Relaxed structures from a DFT study of MoCl4 (P-31m)

They can include metastable forms and reference structures, such as a clean host or a free molecule. Learned potentials proposed many of the starting structures, and made any amorphous part.

A crystal (MoCl4), relaxed in rev-vdW-DF2:
{"group": "P-31m", "cell": {"a": 11.652, "c": 5.945}, "sites": [["Cl", "6k", 0, 0.1511, 0.7462], ["Cl", "6k", 0, 0.3304, 0.2498], ["Cl", "12l", 0.1562, 0.4753, 0.7751], ["Mo", "6i", 0.1586, 0.3172, 0]]}
